Relaxed structures: amorphous SiO2/HfO2 with an oxide layer of 75% In and 25% Po

Each slab has the added oxide between SiO2 below and HfO2 above. Learned potentials melted, quenched and relaxed it. DFT then relaxed only its middle, for up to 12 steps.

A slab (Hf24In6O109Po2Si24), relaxed in r2SCAN:
165
Lattice="10.5 0 0 0 10.5 0 0 0 29" pbc="T T F"
O 4.816 9.271 5.15
O 5.303 1.534 5.276
O 2.946 6.941 5.373
O 7.318 10.379 5.361
O 1.127 8.597 5.464
O 5.71 4.229 5.577
Si 5.718 0.02 5.724
O 1.994 0.681 5.793
O 0.053 6.23 5.94
O 5.503 6.865 5.858
Si 4.252 7.87 5.866
O 3.381 3.003 6.124
O 7.854 5.862 6.076
Si 1.434 7.113 6.059
O 9.991 10.393 6.067
O 0.699 2.908 6.234
Si 5.011 2.874 6.158
Si 1.025 9.971 6.293
Si 8.499 0.38 6.373
O 8.59 2.023 6.351
Si 6.28 5.552 6.364
Si 2.096 2.129 6.55
Si 9.253 5.872 6.908
Si 9.8 2.844 7.081
O 5.594 0.103 7.347
O 3.852 8.416 7.333
O 9.397 4.352 7.447
O 5.571 2.79 7.703
O 1.685 7.072 7.679
O 1.512 9.627 7.823
O 8.112 10.235 7.816
O 6.005 5.307 7.966
O 2.183 1.842 8.154
O 9.069 6.907 8.172
Si 2.499 8.381 8.214
O 10.091 1.973 8.417
Si 6.66 10.375 8.529
Si 5.738 3.947 8.842
O 6.553 8.849 9.191
Si 0.966 1.586 9.258
O 4.21 4.383 9.534
Si 9.789 6.61 9.665
O 2.901 8.61 9.71
O 10.375 5.099 9.836
O 6.704 0.883 9.853
O 6.673 3.815 10.1
O 1.128 0.288 10.225
O 0.578 7.446 10.217
O 0.866 2.694 10.396
Si 7.388 8.207 10.436
O 8.399 6.814 10.502
O 8.613 9.255 10.768
Si 0.609 4.143 10.916
Si 3.579 5.069 10.903
Si 2.065 7.84 10.851
O 3.137 6.624 11.06
Si 7.163 1.317 11.382
O 8.467 2.325 11.443
O 2.127 4.494 11.39
O 6.4 7.789 11.616
Si 6.129 3.877 11.653
O 4.815 4.755 11.941
Si 1.279 10.484 11.868
O 5.991 2.303 12.043
O 1.747 8.895 12.004
O 10.107 4.167 12.221
Si 8.864 9.702 12.328
O 7.445 4.565 12.378
O 10.239 0.034 12.466
O 7.524 0.174 12.474
Si 8.704 3.431 12.623
O 2.286 0.882 12.677
In 7.572 6.748 12.918
O 8.907 8.388 13.292
O 8.434 2.991 14.117
Po 1.223 4.999 14.215
O 1.97 6.916 14.338
In 2.773 1.769 14.503
O 0.842 2.642 14.483
O 9.877 5.81 14.556
O 3.789 3.608 14.705
O 6.926 6.561 14.75
O 4.786 1.075 15.111
In 6.527 2.191 15.374
In 9.585 7.667 15.5
In 9.787 2.052 15.601
O 4.394 8.933 15.597
O 8.11 0.879 15.68
Hf 2.671 7.849 15.921
O 1.795 4.58 16.065
O 4.241 6.415 16.137
Hf 5.983 7.66 16.055
O 7.916 8.695 16.163
O 0.647 8.818 16.197
O 2.256 0.491 16.282
O 6.184 3.914 16.508
Hf 4.073 4.363 16.481
Po 4.276 0.259 16.999
O 9.79 3.47 17.225
O 3.687 2.429 17.393
O 1.841 6.756 17.368
O 9.831 0.679 17.541
O 6.362 1.226 17.493
O 9.657 6.186 17.516
Hf 7.818 10.252 17.542
In 7.919 4.827 17.568
O 6.589 6.446 17.564
O 5.995 9.047 17.823
Hf 1.096 10.095 17.834
Hf 0.895 4.893 17.851
O 2.954 8.998 17.922
O 2.951 4.727 18.284
O 8.318 8.737 18.91
Hf 9.807 2.162 19.082
O 8.018 3.403 19.082
Hf 2.62 7.358 19.11
Hf 6.275 2.307 19.245
O 0.992 3.363 19.194
Hf 9.714 7.371 19.225
Hf 6.439 7.563 19.186
O 0.791 8.621 19.162
Hf 3.171 2.912 19.294
O 0.983 0.828 19.516
O 4.956 3.744 19.504
O 4.544 6.881 19.531
O 8.038 0.891 19.557
O 4.504 1.131 19.626
O 0.957 6.094 19.659
O 8.008 6.239 19.703
O 2.791 2.123 21.277
O 6.287 2.119 21.278
O 9.792 2.119 21.283
O 2.793 7.373 21.284
O 6.289 7.369 21.287
O 9.789 7.369 21.287
O 2.786 4.846 21.479
O 6.287 4.845 21.478
O 9.792 4.842 21.478
O 2.787 10.097 21.482
O 6.29 10.092 21.477
O 9.789 10.093 21.474
Hf 1.038 0.709 21.764
Hf 4.54 0.707 21.765
Hf 8.038 0.708 21.764
Hf 1.039 5.957 21.771
Hf 4.538 5.959 21.772
Hf 8.041 5.959 21.769
Hf 2.788 3.37 22.864
Hf 6.287 3.372 22.862
Hf 9.789 3.373 22.865
Hf 2.788 8.623 22.869
Hf 6.29 8.621 22.869
Hf 9.789 8.625 22.866
O 1.046 2.077 23.237
O 4.54 2.077 23.236
O 8.032 2.08 23.234
O 1.045 7.329 23.241
O 4.539 7.326 23.246
O 8.041 7.329 23.242
O 1.037 4.517 23.297
O 4.535 4.517 23.293
O 8.04 4.519 23.289
O 1.034 9.77 23.291
O 4.54 9.767 23.29
O 8.04 9.77 23.29

A slab (Hf24In6O109Po2Si24), relaxed in r2SCAN:
165
Lattice="10.5 0 0 0 10.5 0 0 0 29" pbc="T T F"
O 3.835 1.949 5.262
O 5.42 7.312 5.26
O 4.566 9.791 5.344
O 7.179 9.641 5.422
O 4.214 4.76 5.508
O 2.009 0.063 5.695
O 2.869 7.014 5.799
O 0.617 8.298 5.752
Si 5.799 8.831 5.826
O 9.753 10.49 5.753
Si 3.579 0.453 5.904
O 0.619 5.64 5.888
Si 4.319 6.324 6.004
O 7.817 1.751 6.111
Si 3.627 3.347 6.107
Si 8.202 0.136 6.234
Si 0.658 9.84 6.25
O 2.006 3.444 6.285
Si 1.352 7.005 6.348
O 9.778 3.491 6.395
Si 0.667 4.243 6.718
Si 8.435 2.931 7.095
O 5.976 8.555 7.419
O 3.978 0.544 7.483
O 4.425 3.103 7.503
O 7.401 4.099 7.618
O 4.625 6.351 7.606
O 8.092 10.269 7.828
O 0.725 9.852 7.859
O 1.272 7.04 7.981
Si 4.677 1.736 8.341
O 0.771 4.534 8.316
Si 5.634 7.336 8.432
O 8.822 2.155 8.462
O 6.238 1.427 8.665
Si 0.763 8.418 8.786
Si 7.788 0.97 8.877
O 6.863 6.361 8.882
Si 7.571 4.954 9.027
O 9.872 8.015 9.521
O 1.915 2.727 9.612
O 9.017 5.506 9.582
O 5.106 8.1 9.702
Si 0.934 3.964 9.789
O 4.117 1.705 9.879
O 1.825 8.723 9.956
O 6.815 3.994 10.083
O 8.101 0.507 10.414
O 10.095 3.419 10.534
Si 9.288 6.848 10.525
Si 2.763 1.956 10.731
O 1.667 4.982 10.822
O 1.766 0.681 11.082
O 7.934 7.259 11.238
Si 4.701 8.432 11.192
Si 2.192 9.628 11.219
O 3.823 9.817 11.199
Si 6.672 3.712 11.665
O 10.4 6.548 11.721
O 3.858 7.241 11.809
Si 7.967 1.08 11.925
O 6.638 2.062 11.87
Si 9.559 3.445 12.05
O 3.011 2.599 12.197
Si 1.004 5.468 12.227
O 5.867 8.939 12.207
O 8.127 4.18 12.289
O 5.461 4.454 12.329
O 9.3 1.878 12.42
O 1.649 9.049 12.637
O 0.185 4.199 12.932
In 7.04 7.32 13.018
O 7.561 0.12 13.149
Hf 5.333 0.185 13.34
O 2.158 5.787 13.329
In 3.816 4.065 13.434
In 3.154 7.67 13.66
O 3.549 10.018 13.875
Po 1.702 0.585 14.016
O 5.437 6.611 14.085
O 5.091 1.982 14.199
O 8.282 8.075 14.394
O 10.46 10.326 14.649
O 5.838 9.769 15.027
Hf 8.569 9.875 14.979
O 3.896 4.492 15.479
O 6.674 4.242 15.608
O 3.69 7.921 15.68
O 2.355 0.955 15.845
O 7.614 1.166 15.876
Hf 6.017 2.397 15.91
Hf 5.465 5.862 15.902
Si 5.013 8.873 16.115
O 6.113 7.768 16.581
O 8.822 9.338 16.855
O 4.618 2.215 17.341
O 4.35 9.734 17.331
Po 8.406 4.453 17.362
In 3.013 4.32 17.548
O 4.287 6.051 17.596
O 6.858 5.766 17.726
Hf 2.912 0.812 17.807
O 1.609 5.947 17.76
O 1.846 2.618 17.894
O 7.125 2.778 17.891
O 9.316 6.296 17.947
In 2.821 7.697 17.906
O 1.771 9.552 17.904
In 8.019 0.718 17.985
Hf 7.915 7.909 18.039
O 6.758 9.627 18.168
O 9.856 0.936 18.814
O 9.6 3.99 18.987
O 4.263 4.176 19.287
Hf 0.344 5.999 19.328
O 9.32 8.472 19.328
O 4.239 0.823 19.43
Hf 0.518 2.555 19.425
Hf 5.571 2.6 19.381
Hf 5.452 5.95 19.4
O 4.254 7.85 19.44
Hf 0.379 9.623 19.393
Hf 5.303 9.598 19.457
O 6.778 7.619 19.787
O 1.383 7.741 19.816
O 1.625 0.839 19.862
O 6.815 0.944 19.897
O 6.695 4.343 19.945
O 1.432 4.368 19.923
O 0.357 2.564 21.519
O 5.602 2.58 21.518
O 0.36 6.067 21.52
O 5.605 6.07 21.518
O 0.354 9.573 21.514
O 5.604 9.568 21.511
O 2.881 2.574 21.717
O 8.13 2.574 21.712
O 2.884 6.071 21.714
O 8.136 6.068 21.707
O 2.881 9.572 21.706
O 8.128 9.569 21.717
Hf 1.766 0.821 22
Hf 7.018 0.822 21.999
Hf 1.768 4.322 22.005
Hf 7.015 4.322 22.003
Hf 1.768 7.822 21.997
Hf 7.017 7.817 21.999
Hf 4.352 2.573 23.104
Hf 9.602 2.569 23.101
Hf 4.353 6.072 23.103
Hf 9.601 6.068 23.1
Hf 4.352 9.571 23.094
Hf 9.604 9.569 23.099
O 0.395 0.817 23.473
O 3.205 0.82 23.525
O 5.644 0.823 23.466
O 8.455 0.822 23.527
O 0.395 4.317 23.475
O 3.204 4.325 23.534
O 5.646 4.325 23.477
O 8.454 4.322 23.529
O 0.395 7.824 23.467
O 3.205 7.825 23.524
O 5.645 7.822 23.47
O 8.455 7.815 23.527

A slab (Hf24In6O109Po2Si24), relaxed in r2SCAN:
165
Lattice="10.5 0 0 0 10.5 0 0 0 29" pbc="T T F"
O 3.696 0.195 5.219
O 1.957 2.213 5.257
O 0.95 10.071 5.306
O 6.264 9.827 5.42
O 7.103 7.134 5.593
O 8.821 9.131 5.602
Si 2.177 0.62 5.68
O 6.562 4.452 5.687
O 9.173 5.46 5.683
O 1.336 4.87 5.773
O 0.394 7.495 5.934
O 3.919 3.954 6.032
Si 7.304 8.705 6.048
Si 5.102 0.3 6.076
Si 2.313 3.588 6.123
Si 7.601 5.665 6.13
Si 10.387 9.056 6.09
O 5.554 1.892 6.196
Si 0.138 5.901 6.284
Si 5.445 3.518 6.49
O 2.238 0.575 7.288
O 10.259 9.547 7.633
O 4.855 10.169 7.56
O 2.057 3.175 7.671
O 6.982 8.707 7.661
O 7.612 5.646 7.752
O 0.058 5.784 7.899
O 5.776 3.847 8.08
Si 1.889 1.726 8.355
Si 5.565 8.991 8.426
O 4.657 7.613 8.465
O 0.335 1.472 8.752
Si 6.919 4.729 8.884
Si 10.296 10.442 8.961
O 2.535 5.992 9.063
Si 0.917 5.878 9.243
O 2.944 1.683 9.581
O 8.822 10.466 9.624
O 8.254 4.083 9.694
Si 3.619 7.087 9.712
O 0.449 7.343 9.75
O 5.732 9.412 9.964
O 6.201 5.47 10.078
O 0.859 9.977 10.057
O 0.301 4.702 10.205
O 2.745 8.385 10.263
Si 1.172 8.5 10.586
Si 9.269 4.705 10.814
O 4.104 6.543 11.129
Si 8.409 0.08 11.163
Si 2.974 1.875 11.171
O 6.893 0.787 11.337
O 9.081 6.273 11.32
Si 6.245 9.734 11.426
O 1.429 2.117 11.662
O 4.01 3.003 11.693
In 5.092 4.864 11.655
O 7.781 9.138 11.737
O 0.196 8.509 11.93
O 3.471 0.528 11.95
O 9.4 0.885 12.115
O 9.021 3.998 12.298
Si 10.138 7.01 12.358
O 1.021 6.212 12.589
O 5.256 9.286 12.59
O 6.421 3.618 13.019
Si 3.841 9.925 13.117
Po 0.892 0.957 13.242
In 8.086 2.266 13.228
O 2.536 9.036 13.278
O 4.142 4.952 13.666
O 9.248 7.113 13.73
In 4.484 2.82 13.818
In 7.951 5.246 13.778
O 6.357 6.471 14.042
O 10.171 2.289 14.105
In 2.179 7.113 14.062
O 7.244 0.641 14.311
O 2.375 2.361 14.252
O 4.206 0.253 14.46
Po 7.964 9.051 14.622
O 9.775 9.962 14.616
Si 4.938 5.993 14.698
In 0.956 3.724 14.825
O 3.986 7.248 14.943
O 0.974 5.644 15.198
O 7.857 3.077 15.358
O 9.018 5.315 15.617
O 5.06 2.314 15.752
O 0.883 7.835 15.757
Si 10.216 6.538 15.962
O 1.712 0.307 16.115
O 5.179 5.131 16.055
Hf 7.033 1.391 16.241
O 8.99 7.814 16.268
Hf 0.258 9.581 16.332
Hf 3.729 0.533 16.418
O 7.706 9.898 16.477
O 0.22 3.328 16.839
Hf 8.727 3.824 17.041
Hf 4.635 3.773 17.32
O 3.78 9.264 17.318
O 5.63 0.67 17.528
O 8.74 1.71 17.5
O 3.226 2.169 17.584
O 10.309 6.113 17.557
O 6.648 3.296 17.744
O 2.808 4.692 17.71
O 6.172 8.113 18
Hf 8.096 8.459 18.158
O 10.014 9.669 18.176
Hf 1.548 3.059 18.251
Si 4.678 8.58 18.48
O 8.488 4.564 18.998
Hf 9.456 0.849 19.231
O 4.908 4.761 19.2
O 3.98 7.319 19.213
O 7.833 10.036 19.38
Hf 6.086 0.578 19.49
O 0.733 1.75 19.509
Hf 2.849 5.763 19.453
Hf 10.077 5.896 19.488
O 1.14 4.452 19.64
Hf 6.617 3.879 19.705
O 8.562 7.284 19.733
O 4.842 9.63 19.721
O 5.15 2.291 19.938
O 1.253 7.018 19.912
O 7.939 2.092 19.993
O 2.947 0.681 21.571
O 6.452 0.682 21.571
O 9.95 0.681 21.572
O 2.955 5.932 21.571
O 6.456 5.932 21.568
O 9.952 5.931 21.57
O 2.955 3.209 21.771
O 6.457 3.21 21.768
O 9.955 3.209 21.77
O 2.954 8.46 21.766
O 6.453 8.459 21.763
O 9.955 8.459 21.766
Hf 1.204 2.097 22.057
Hf 4.707 2.099 22.056
Hf 8.205 2.097 22.057
Hf 1.205 7.348 22.053
Hf 4.704 7.348 22.051
Hf 8.204 7.347 22.05
Hf 2.956 4.683 23.158
Hf 6.457 4.687 23.156
Hf 9.955 4.683 23.157
Hf 2.953 9.935 23.156
Hf 6.453 9.932 23.155
Hf 9.953 9.934 23.156
O 1.202 0.729 23.53
O 4.701 0.73 23.528
O 8.203 0.73 23.532
O 1.205 5.979 23.526
O 4.707 5.98 23.525
O 8.204 5.983 23.529
O 1.204 3.537 23.585
O 4.708 3.539 23.582
O 8.205 3.54 23.582
O 1.203 8.788 23.578
O 4.704 8.788 23.579
O 8.201 8.789 23.575

A slab (Hf24In6O109Po2Si24), relaxed in r2SCAN:
165
Lattice="10.5 0 0 0 10.5 0 0 0 29" pbc="T T F"
O 6.327 1.685 5.246
O 8.274 3.358 5.165
O 5.627 4.313 5.48
O 10.084 5.055 5.574
O 4.597 10.316 5.606
O 1.891 0.118 5.705
Si 6.782 3.162 5.736
O 0.167 2.249 5.879
Si 9.652 3.538 6.021
O 1.067 7.062 6.027
O 9.02 7.674 6.046
O 9.786 10.264 6.006
O 7.184 9.766 6.108
Si 5.993 0.391 6.174
O 3.271 8.268 6.246
O 3.303 5.57 6.321
Si 3.222 9.884 6.326
Si 0.534 0.724 6.408
Si 10.114 6.482 6.384
Si 8.67 9.215 6.537
Si 4.653 4.762 6.746
Si 2.508 6.942 6.738
O 6.888 3.154 7.365
O 4.352 3.371 7.582
O 9.363 3.619 7.604
O 5.704 0.952 7.698
O 5.41 5.811 7.711
O 3.261 10.345 7.878
O 0.81 0.624 8.038
O 9.987 6.098 7.976
Si 5.638 2.513 8.171
O 8.748 9.251 8.158
O 2.224 7.022 8.331
Si 9.175 4.836 8.643
O 6.569 7.898 8.656
Si 2.168 0.381 8.928
O 7.698 5.417 8.906
Si 6.348 6.304 8.911
Si 7.725 8.845 9.326
O 1.769 9.413 9.729
O 2.513 1.724 9.787
O 5.809 2.238 9.759
Si 2.158 7.783 9.769
O 7.071 10.244 9.861
O 9.911 4.66 10.06
Si 5.925 0.73 10.38
O 5.702 5.943 10.365
O 8.467 7.965 10.402
O 4.477 10.461 10.393
O 3.894 4.096 10.495
O 3.639 7.908 10.487
O 1.282 6.645 10.602
Si 2.833 2.912 10.898
Si 0.631 5.177 11
O 1.537 3.841 11.124
Si 4.876 5.022 11.419
Si 4.114 9.196 11.355
O 6.268 0.984 11.977
O 3.412 2.168 12.235
O 5.51 8.969 12.211
O 5.729 3.941 12.339
In 8.833 7.696 12.311
O 0.072 5.412 12.499
O 4.331 5.999 12.65
O 3.046 9.393 12.571
O 8.064 5.76 12.923
Si 6.464 10.107 12.98
O 0.4 1.32 13.063
O 7.911 9.48 13.074
Hf 5.027 2.232 13.539
O 9.169 3.319 13.459
Si 9.367 4.933 13.483
O 10.341 8.075 13.498
In 2.156 0.499 13.707
In 6.15 5.463 13.922
In 3.804 7.784 13.948
Si 10.059 2.129 14.182
O 5.866 0.386 14.259
O 5.752 7.47 14.592
In 9.694 9.584 14.645
O 3.65 1.49 14.758
O 8.988 1.123 14.911
O 5.199 3.749 14.913
O 9.807 5.277 15
O 2.269 7.012 15.191
O 1.141 10.005 15.187
O 0.635 2.726 15.298
O 3.707 9.272 15.424
Po 1.651 5.097 15.633
O 7.281 5.744 15.613
O 8.134 9.356 15.992
Hf 6.853 7.82 16.27
Hf 4.457 0.361 16.452
O 6.148 1.779 16.584
Hf 1.978 8.768 16.598
Hf 7.968 0.801 16.834
Hf 8.636 4.847 16.811
Hf 5.054 3.502 16.934
O 8.763 2.84 16.996
O 3.226 4.696 17.044
O 0.273 7.89 17.063
O 0.359 5.112 17.199
O 5.999 9.651 17.229
In 0.302 2.319 17.337
O 9.999 0.417 17.438
O 3.735 2.083 17.367
O 8.209 6.894 17.553
O 2.77 10.354 17.631
O 5.627 7.102 17.733
O 6.614 4.438 17.836
O 2.96 7.496 17.836
Hf 10.376 6.774 18.668
Si 4.266 7.246 18.667
O 1.575 2.98 18.767
O 7.916 0.38 18.89
O 8.957 5.154 18.944
Hf 2.942 1.319 19.208
Po 7.044 6.039 19.225
Hf 2.725 4.622 19.252
Hf 6.207 9.797 19.332
O 4.789 0.577 19.367
O 4.337 5.826 19.43
Hf 9.973 10.182 19.383
O 1.257 5.845 19.619
O 0.987 0.747 19.749
O 0.393 8.448 19.683
O 4.658 8.383 19.741
O 4.009 3.078 19.781
O 7.709 8.214 19.782
O 2.629 4.431 21.431
O 6.13 4.435 21.432
O 9.621 4.435 21.433
O 2.629 9.679 21.426
O 6.13 9.683 21.427
O 9.62 9.684 21.427
O 2.632 1.904 21.622
O 6.134 1.906 21.627
O 9.631 1.908 21.625
O 2.631 7.153 21.623
O 6.131 7.156 21.628
O 9.63 7.156 21.625
Hf 0.882 3.019 21.913
Hf 4.382 3.02 21.913
Hf 7.881 3.024 21.916
Hf 0.882 8.268 21.909
Hf 4.383 8.269 21.91
Hf 7.881 8.273 21.913
Hf 2.632 0.432 23.009
Hf 6.132 0.433 23.013
Hf 9.63 0.434 23.011
Hf 2.631 5.683 23.013
Hf 6.132 5.684 23.017
Hf 9.63 5.685 23.016
O 0.883 1.579 23.438
O 4.381 1.579 23.439
O 7.883 1.581 23.439
O 0.88 4.389 23.384
O 4.381 4.388 23.386
O 7.879 4.391 23.395
O 0.882 6.831 23.439
O 4.381 6.831 23.441
O 7.883 6.832 23.442
O 0.879 9.638 23.379
O 4.381 9.638 23.381
O 7.88 9.64 23.389

A slab (Hf24In6O109Po2Si24), relaxed in r2SCAN:
165
Lattice="10.5 0 0 0 10.5 0 0 0 29" pbc="T T F"
O 10.432 10.447 5.076
O 2.629 0.649 5.176
O 0.204 5.222 5.174
O 7.85 9.579 5.199
O 2.8 4.302 5.293
O 0.784 2.546 5.354
O 5.471 4.987 5.405
O 8.093 5.905 5.364
O 9.876 7.841 5.527
O 6.049 7.687 5.558
O 5.212 10.276 5.572
Si 1.084 0.961 5.657
Si 1.238 4.073 5.755
Si 9.383 9.387 5.769
O 4.524 2.376 5.889
Si 6.55 6.152 5.872
Si 9.622 6.257 5.874
Si 4.026 0.804 6.045
Si 4.257 4.004 5.988
Si 6.425 9.243 5.956
O 1.032 0.646 7.245
O 1.184 4.244 7.367
O 9.28 9.691 7.374
O 4.113 4.438 7.546
O 6.723 6.075 7.466
O 9.85 6.064 7.493
O 3.598 0.367 7.578
O 6.734 9.429 7.559
Si 8.024 10.09 8.322
Si 2.177 0.593 8.367
O 7.815 1.216 8.413
Si 0.467 5.274 8.387
O 5.628 2.714 8.692
Si 6.364 6.484 8.933
Si 4.752 4.061 8.962
O 1.524 6.166 9.242
O 2.058 1.921 9.271
O 5.266 7.64 9.252
Si 6.983 2.158 9.399
O 1.891 9.847 9.369
O 10.194 4.46 9.612
O 5.734 5.15 9.603
O 7.78 6.86 9.592
O 7.883 3.423 9.803
O 8.19 9.634 9.862
O 3.51 3.948 9.982
Si 2.915 2.546 10.49
O 6.669 1.278 10.729
O 4.208 1.631 10.713
Si 9.037 4.117 10.68
Si 1.96 6.461 10.811
Si 4.841 7.558 10.833
Si 1.387 9.533 10.87
O 3.577 6.579 10.983
O 1.382 7.962 11.145
Si 7.751 6.827 11.215
O 10.386 10.102 11.17
Si 8.845 9.555 11.345
O 4.427 9.005 11.374
O 8.4 5.367 11.532
O 6.187 7.044 11.609
Si 5.449 1.585 11.735
O 8.748 7.973 11.756
O 2.154 2.669 11.866
O 1.387 5.454 11.903
O 9.305 3.125 11.985
O 2.299 10.306 11.988
O 5.857 2.867 12.624
Si 3.774 9.841 12.592
O 8.217 10.384 12.58
In 0.521 2.118 12.713
O 4.82 0.579 12.849
In 7.579 3.708 13.444
O 6.971 5.622 13.803
O 6.378 9.059 13.785
In 1.701 5.359 13.933
O 3.478 9.198 14.014
Si 7.779 9.782 14.091
O 10.299 0.947 14.227
O 10.443 6.631 14.243
O 3.775 4.629 14.323
O 1.087 3.459 14.431
O 8.949 8.669 14.517
Po 0.724 8.411 14.747
Po 4.258 2.683 14.763
In 8.441 6.556 14.864
O 8.704 3.8 15.134
O 2.269 7.003 15.15
O 7.534 0.324 15.296
O 6.053 3.495 15.298
In 5.393 5.58 15.329
In 5.087 8.895 15.365
Hf 10.16 2.455 15.534
O 6.45 7.295 15.752
O 3.673 2.592 16.648
O 0.71 8.485 16.79
O 3.604 8.69 16.845
O 8.838 6.074 16.902
O 8.867 1.875 17.064
O 0.926 2.285 17.094
O 3.655 5.423 17.077
O 6.238 1.866 17.288
O 1.065 5.387 17.258
O 6.338 5.388 17.306
O 8.641 8.981 17.275
O 6.094 9.208 17.327
Hf 7.535 0.242 17.433
Hf 7.349 3.571 17.373
Hf 2.381 7.118 17.367
Hf 2.283 3.791 17.627
Hf 7.427 7.381 17.68
O 8.982 3.848 18.562
Hf 10.05 5.592 18.646
O 3.695 0.416 18.701
Hf 10.131 9.002 18.689
Hf 4.567 9.169 18.69
Hf 10.204 1.89 18.755
Hf 4.877 2 18.838
Hf 4.913 5.439 18.849
O 3.712 7.22 18.907
O 8.898 0.276 18.98
O 6.214 3.672 19.042
O 1.01 7.324 19.039
O 3.64 3.705 19.105
O 8.943 7.281 19.143
O 0.854 0.185 19.206
O 6.226 0.325 19.241
O 0.973 3.652 19.23
O 6.275 7.145 19.295
O 4.987 9.027 20.715
O 10.328 5.508 20.786
O 10.277 1.958 20.876
O 5.035 5.584 20.873
O 10.294 8.914 20.881
O 2.311 8.982 20.941
O 5.123 2.016 20.998
O 2.389 5.52 21
O 2.328 1.864 21.086
Hf 6.315 0.177 21.234
Hf 1.488 3.728 21.228
Hf 1.282 7.182 21.246
Hf 1.2 0.178 21.31
O 7.583 5.221 21.29
Hf 6.524 7.047 21.417
O 7.559 9.072 21.461
O 7.634 1.588 21.886
Hf 6.436 3.526 22.376
Hf 3.798 8.955 22.355
Hf 9.162 5.406 22.474
Hf 3.918 5.656 22.509
Hf 9.22 8.748 22.512
Hf 3.85 1.769 22.608
Hf 9.395 2.069 22.607
O 3.075 3.733 22.678
O 0.159 3.732 22.753
O 10.468 7.158 22.816
O 2.655 7.273 22.844
O 5.147 7.485 22.791
O 5.094 10.492 22.803
O 2.544 0.115 22.917
O 8.028 7.098 22.934
O 10.067 0.143 22.96
O 8.246 3.678 23.316
O 5.607 5.011 23.295
O 5.376 2.459 23.615

A slab (Hf24In6O109Po2Si24), relaxed in r2SCAN:
165
Lattice="10.5 0 0 0 10.5 0 0 0 29" pbc="T T F"
O 8.019 7.15 5.074
O 6.321 9.27 5.179
O 5.318 6.712 5.326
O 8.17 0.663 5.529
O 4.869 4.063 5.467
O 5.598 1.404 5.701
O 0.346 6.641 5.721
Si 6.573 7.713 5.652
O 3.066 2.214 5.879
Si 6.651 0.181 5.966
O 2.818 5.676 5.972
O 0.367 1.914 6.117
Si 4.449 5.534 6.066
Si 9.285 6.987 6.112
Si 4.62 2.615 6.199
O 8.524 3.012 6.298
Si 9.27 1.555 6.394
O 1.88 10.378 6.444
Si 1.857 1.486 6.676
Si 1.638 6.504 6.723
O 9.398 8.479 6.765
O 8.886 5.684 6.995
O 2.342 7.92 7.043
O 6.735 7.722 7.272
Si 8.494 4.187 7.411
O 6.513 10.289 7.564
O 9.37 0.597 7.718
O 4.791 5.529 7.662
Si 1.972 9.331 7.678
O 4.869 2.918 7.8
Si 9.541 9.507 8.021
O 7.057 4.287 8.111
O 1.124 5.967 8.189
O 2.27 1.735 8.264
O 9.59 3.572 8.439
Si 6.81 8.898 8.382
Si 5.484 4.293 8.456
O 0.569 9.319 8.514
O 3.149 9.835 8.67
O 8.315 9.053 9.025
O 2.189 4.131 9.534
O 5.611 8.787 9.451
Si 2.092 2.509 9.65
Si 1.075 5.296 9.667
Si 4.182 9.497 9.911
Si 9.767 3.095 10.003
O 5.343 4.444 10.029
O 0.583 2.143 10.115
O 10.276 4.622 10.476
O 3.141 2.049 10.716
O 8.693 2.133 10.719
O 1.374 6.536 10.662
O 3.347 8.35 10.675
O 4.673 0.064 11.073
O 10.239 8.83 11.371
Si 5.286 4.927 11.57
In 9.6 0.466 11.677
O 4.182 6.096 11.687
Si 3.573 7.534 12.021
O 6.748 5.387 12.093
Po 0.274 7.199 12.229
O 0.954 0.496 12.519
Hf 3.808 2.059 12.53
O 4.748 3.699 12.451
O 8.046 9.9 12.721
In 5.826 9.975 12.733
O 2.196 7.522 12.941
O 4.545 8.305 13.076
O 7.941 7.317 13.337
O 10.032 2.449 13.36
Si 7.488 5.734 13.522
O 5.335 1.282 13.559
O 8.909 4.93 13.629
Si 0.845 1.527 13.751
O 2.28 2.38 13.78
Si 8.013 8.814 14.002
Si 9.451 3.576 14.478
O 6.59 9.28 14.607
O 6.475 5.457 14.729
In 3.385 8.04 14.951
O 8.133 2.928 15.127
O 9.193 8.773 15.086
O 0.717 0.864 15.184
In 6.137 2.567 15.165
O 0.294 3.951 15.3
O 4.394 3.632 15.505
O 3.021 6.028 15.56
O 3.672 9.976 15.721
O 1.497 8.27 15.787
In 2.291 3.118 15.98
Hf 4.996 5.564 16.143
O 5.101 7.622 16.25
Hf 5.585 9.634 16.472
O 6.215 1.137 16.598
Hf 1.604 10.18 16.587
Po 1.205 6.245 16.762
Si 9.072 8.713 16.767
O 7.683 9.437 17.159
O 2.283 1.526 17.277
O 9.241 7.192 17.326
O 2.062 4.486 17.496
O 10.229 9.629 17.458
O 5.568 5.006 17.855
O 9.207 4.532 18.355
O 2.023 6.923 18.435
O 2.302 9.814 18.39
O 5.527 9.955 18.407
Hf 7.103 1.027 18.497
O 9.045 1.284 18.815
Hf 9.053 6.355 19.344
Hf 2.474 1.325 19.365
O 6.896 2.701 19.402
O 3.808 2.835 19.398
In 2.156 4.464 19.628
O 7.719 7.931 19.607
O 0.865 2.682 19.659
Hf 9.437 3.213 19.715
Hf 5.536 4.196 19.69
Hf 9.394 9.646 19.688
O 10.463 7.954 19.762
Hf 2.179 8.508 19.843
O 4.07 7.941 19.896
Hf 5.857 8.711 19.928
O 0.597 -0.001 20.244
O 0.202 5.268 20.242
O 7.401 5.301 20.228
O 7.367 10.386 20.2
O 3.724 0.113 20.323
O 3.947 5.301 20.284
O 2.161 4.032 21.864
O 5.657 4.033 21.867
O 9.166 4.036 21.866
O 2.157 9.283 21.859
O 5.666 9.284 21.86
O 9.161 9.285 21.859
O 2.165 1.311 22.047
O 5.66 1.312 22.052
O 9.162 1.311 22.053
O 2.162 6.557 22.057
O 5.662 6.559 22.055
O 9.16 6.56 22.055
Hf 0.413 0.192 22.34
Hf 3.911 0.194 22.338
Hf 7.411 0.194 22.341
Hf 0.411 5.441 22.349
Hf 3.911 5.44 22.349
Hf 7.41 5.444 22.346
Hf 2.164 2.776 23.445
Hf 5.66 2.776 23.448
Hf 9.164 2.776 23.446
Hf 2.161 8.027 23.444
Hf 5.662 8.028 23.443
Hf 9.161 8.031 23.444
O 0.416 4.069 23.824
O 3.907 4.067 23.823
O 7.412 4.07 23.817
O 0.41 9.321 23.814
O 3.909 9.318 23.806
O 7.413 9.323 23.815
O 0.415 1.627 23.866
O 3.911 1.624 23.873
O 7.411 1.63 23.869
O 0.409 6.879 23.872
O 3.914 6.877 23.875
O 7.41 6.88 23.873
